Relaxed crystal structures

La2GeBr2 (R-3m), relaxed in r2SCAN+rVV10:
{"group": "R-3m", "cell": {"a": 4.405, "c": 29.82}, "sites": [["Ge", "3a", 0, 0, 0], ["La", "6c", 0, 0, 0.3905], ["Br", "6c", 0, 0, 0.2169]]}

La2SnBr2 (R-3m), relaxed in r2SCAN+rVV10:
{"group": "R-3m", "cell": {"a": 4.549, "c": 29.843}, "sites": [["Sn", "3a", 0, 0, 0], ["La", "6c", 0, 0, 0.3948], ["Br", "6c", 0, 0, 0.2158]]}

La2SnI2 (R-3m), relaxed in r2SCAN+rVV10:
{"group": "R-3m", "cell": {"a": 4.619, "c": 32.571}, "sites": [["Sn", "3a", 0, 0, 0], ["La", "6c", 0, 0, 0.3887], ["I", "6c", 0, 0, 0.2175]]}

Ac2GeBr2 (R-3m), relaxed in r2SCAN+rVV10:
{"group": "R-3m", "cell": {"a": 4.602, "c": 30.032}, "sites": [["Ge", "3a", 0, 0, 0], ["Ac", "6c", 0, 0, 0.3915], ["Br", "6c", 0, 0, 0.2153]]}

La2GeBr2 (R-3m), relaxed in vdW-DF-cx:
{"group": "R-3m", "cell": {"a": 4.364, "c": 30.01}, "sites": [["Ge", "3a", 0, 0, 0], ["La", "6c", 0, 0, 0.39], ["Br", "6c", 0, 0, 0.218]]}
